Relaxed surfaces of N3Mo6Os7Ir2 (Cm)

Miller indices refer to the conventional cell with roughly a = 4.9 Å, b = 8.4 Å, c = 11.4 Å, beta = 90.0°. A slab's termination, or an adsorbate's site, needn't be the most stable one. Unless it was free, the lattice is the bulk crystal's, which may come from another functional.

A (001) slab (2 Ir, 6 Mo, 3 N and 7 Os atoms), relaxed in r2SCAN with the first 9 atoms held:
18
Lattice="4.8469 0 0 2.425 4.1967 0 0 0 23.8504" pbc="T T F"
Os 0.81 1.395 6.136
Ir 3.235 2.794 6.101
Os 5.658 4.193 6.136
Mo 4.846 0.002 8.163
Mo 2.422 1.391 8.169
Mo 4.856 2.795 8.169
N 0.811 1.397 9.579
N 3.236 2.792 9.601
N 5.656 4.193 9.579
Mo 2.426 1.397 11.012
Mo 4.849 2.796 11.012
Mo 2.427 4.194 11.003
Os 0.818 1.408 13.16
Os 3.242 2.781 13.165
Os 5.643 4.193 13.16
Os 2.424 1.397 15.23
Os 4.849 2.797 15.23
Ir 2.427 4.194 15.274

A (001) slab with N added as an adsorbate (6 Ir, 18 Mo, 10 N and 21 Os atoms), relaxed in r2SCAN with the first 27 atoms held:
55
Lattice="0.0031 8.3934 0 -7.2689 4.1967 0 0 0 23.8504" pbc="T T F"
Ir -1.612 2.794 6.101
Os -4.035 4.193 6.136
Os -6.459 5.592 6.136
Os -1.612 5.592 6.136
Ir -4.034 6.99 6.101
Os -6.457 8.39 6.136
Os -1.61 8.39 6.136
Os -4.034 9.789 6.136
Ir -6.456 11.187 6.101
Mo -0.001 0.002 8.163
Mo -4.838 2.795 8.169
Mo -2.423 4.199 8.163
Mo -4.847 5.588 8.169
Mo 0 5.588 8.169
Mo -7.26 6.992 8.169
Mo -2.413 6.992 8.169
Mo -4.845 8.396 8.163
Mo -2.421 9.784 8.169
N -1.611 2.792 9.601
N -4.038 4.193 9.579
N -6.458 5.594 9.579
N -1.611 5.594 9.579
N -4.033 6.989 9.601
N -6.46 8.39 9.579
N -1.613 8.39 9.579
N -4.033 9.791 9.579
N -6.455 11.186 9.601
Mo -2.417 1.395 11.004
Mo 0.001 2.793 11.005
Mo -2.417 4.193 11.013
Mo -4.844 5.594 11.02
Mo 0.003 5.596 11.005
Mo -2.415 6.993 11.004
Mo -4.834 8.391 10.993
Mo -0.001 8.391 10.996
Mo -4.843 11.188 11.02
Os -6.458 8.389 13.146
Os -1.622 8.389 13.081
Os -1.599 2.768 13.177
Os -4.046 4.193 13.157
Os -6.455 5.595 13.183
Os -1.599 5.617 13.173
Os -4.012 6.985 13.176
Os -4.013 9.797 13.172
Os -6.455 11.185 13.188
Os -4.854 5.625 15.244
Os -7.224 7.065 15.223
Os -7.225 9.716 15.223
Os -4.851 11.158 15.244
Os -2.476 1.488 15.301
Ir -2.379 4.193 15.284
Os -2.473 6.9 15.301
Ir -4.9 8.391 15.261
Ir -7.171 4.194 15.35
N -1.678 8.391 16.23

A (001) slab with N added as an adsorbate (6 Ir, 18 Mo, 10 N and 21 Os atoms), relaxed in r2SCAN with the first 27 atoms held:
55
Lattice="0.0031 8.3934 0 -7.2689 4.1967 0 0 0 23.8504" pbc="T T F"
Os -4.845 2.797 6.119
Ir -2.42 4.194 6.076
Os -4.845 5.594 6.119
Os 0.002 5.594 6.119
Os -7.267 6.993 6.119
Os -2.42 6.993 6.119
Ir -4.842 8.391 6.076
Os -2.419 9.791 6.119
Ir -7.264 12.587 6.076
Os -1.605 2.781 8.186
Os -4.052 4.193 8.19
Os -6.45 5.606 8.19
Os -1.603 5.606 8.19
Os -4.027 6.978 8.186
Os -6.473 8.39 8.19
Os -1.627 8.39 8.19
Os -4.025 9.803 8.19
Os -6.449 11.175 8.186
Mo -4.844 2.796 10.339
Mo -2.421 4.195 10.346
Mo -4.844 5.593 10.339
Mo 0.003 5.593 10.339
Mo -7.266 6.993 10.339
Mo -2.419 6.993 10.339
Mo -4.843 8.392 10.346
Mo -2.419 9.789 10.339
Mo -7.265 12.589 10.346
N -4.034 6.989 11.731
N -1.602 2.793 11.763
N -4.034 4.195 11.778
N -6.462 5.598 11.785
N -1.612 5.592 11.76
N -6.463 8.387 11.786
N -1.613 8.394 11.76
N -4.03 9.79 11.778
N -6.456 11.186 11.754
Mo -4.843 2.796 13.163
Mo -2.42 4.198 13.196
Mo -4.843 5.594 13.188
Mo -0.004 5.592 13.183
Mo -7.263 6.992 13.189
Mo -2.415 6.992 13.165
Mo -4.843 8.389 13.194
Mo -0.002 8.394 13.189
Mo -2.419 9.786 13.19
Os -4.034 4.21 15.214
Os -1.641 5.67 15.221
Os -1.641 8.314 15.221
Os -4.03 9.773 15.214
Ir -1.675 2.794 15.323
Os -6.417 5.512 15.287
Ir -3.957 6.99 15.253
Os -6.417 8.47 15.287
Ir -6.467 11.187 15.254
N -7.191 6.991 16.241

A (001) slab with O added as an adsorbate (6 Ir, 18 Mo, 9 N, 1 O and 21 Os atoms), relaxed in r2SCAN with the first 27 atoms held:
55
Lattice="0.0031 8.3934 0 -7.2689 4.1967 0 0 0 23.8504" pbc="T T F"
Os -4.845 2.797 6.119
Ir -2.42 4.194 6.076
Os -4.845 5.594 6.119
Os 0.002 5.594 6.119
Os -7.267 6.993 6.119
Os -2.42 6.993 6.119
Ir -4.842 8.391 6.076
Os -2.419 9.791 6.119
Ir -7.264 12.587 6.076
Os -1.605 2.781 8.186
Os -4.052 4.193 8.19
Os -6.45 5.606 8.19
Os -1.603 5.606 8.19
Os -4.027 6.978 8.186
Os -6.473 8.39 8.19
Os -1.627 8.39 8.19
Os -4.025 9.803 8.19
Os -6.449 11.175 8.186
Mo -4.844 2.796 10.339
Mo -2.421 4.195 10.346
Mo -4.844 5.593 10.339
Mo 0.003 5.593 10.339
Mo -7.266 6.993 10.339
Mo -2.419 6.993 10.339
Mo -4.843 8.392 10.346
Mo -2.419 9.789 10.339
Mo -7.265 12.589 10.346
N -4.037 6.989 11.729
N -6.459 11.186 11.749
N -1.603 2.793 11.766
N -4.034 4.196 11.773
N -6.462 5.598 11.788
N -1.611 5.591 11.758
N -6.462 8.387 11.788
N -1.613 8.394 11.757
N -4.03 9.788 11.773
Mo -7.266 4.196 13.192
Mo -2.423 4.197 13.194
Mo -4.843 5.588 13.188
Mo -7.26 6.992 13.184
Mo -2.415 6.992 13.168
Mo -4.842 8.395 13.194
Mo -7.264 9.79 13.185
Mo -2.422 9.787 13.188
Mo -4.841 11.189 13.154
Os -4.032 4.204 15.209
Os -1.637 5.656 15.219
Os -1.638 8.328 15.219
Os -4.029 9.779 15.209
Ir -6.462 11.187 15.246
Ir -1.684 2.794 15.305
Os -6.403 5.51 15.277
Ir -3.968 6.99 15.25
Os -6.402 8.472 15.276
O -7.179 6.991 16.374

A (001) slab with O added as an adsorbate (6 Ir, 18 Mo, 9 N, 1 O and 21 Os atoms), relaxed in r2SCAN with the first 27 atoms held:
55
Lattice="0.0031 8.3934 0 -7.2689 4.1967 0 0 0 23.8504" pbc="T T F"
Ir -1.612 2.794 6.101
Os -4.035 4.193 6.136
Os -6.459 5.592 6.136
Os -1.612 5.592 6.136
Ir -4.034 6.99 6.101
Os -6.457 8.39 6.136
Os -1.61 8.39 6.136
Os -4.034 9.789 6.136
Ir -6.456 11.187 6.101
Mo -0.001 0.002 8.163
Mo -4.838 2.795 8.169
Mo -2.423 4.199 8.163
Mo -4.847 5.588 8.169
Mo 0 5.588 8.169
Mo -7.26 6.992 8.169
Mo -2.413 6.992 8.169
Mo -4.845 8.396 8.163
Mo -2.421 9.784 8.169
N -1.611 2.792 9.601
N -4.038 4.193 9.579
N -6.458 5.594 9.579
N -1.611 5.594 9.579
N -4.033 6.989 9.601
N -6.46 8.39 9.579
N -1.613 8.39 9.579
N -4.033 9.791 9.579
N -6.455 11.186 9.601
Mo -2.417 1.395 11.008
Mo 0 2.792 11.004
Mo -2.416 4.193 11.011
Mo -4.842 5.594 11.019
Mo 0.001 5.597 11.004
Mo -2.414 6.993 11.008
Mo -4.832 8.391 10.993
Mo -0.002 8.391 10.998
Mo -4.841 11.188 11.019
Os -6.46 8.389 13.138
Os -1.621 8.389 13.096
Os -1.603 2.763 13.186
Os -4.04 4.193 13.151
Os -6.449 5.59 13.181
Os -1.603 5.622 13.182
Os -4.007 6.982 13.176
Os -4.007 9.8 13.171
Os -6.449 11.19 13.186
Os -4.839 5.612 15.246
Os -7.223 7.051 15.219
Os -7.225 9.731 15.219
Os -4.837 11.172 15.246
Os -2.495 1.499 15.299
Ir -7.162 4.194 15.333
Ir -2.387 4.193 15.284
Os -2.492 6.89 15.301
Ir -4.891 8.391 15.26
O -1.709 8.391 16.365
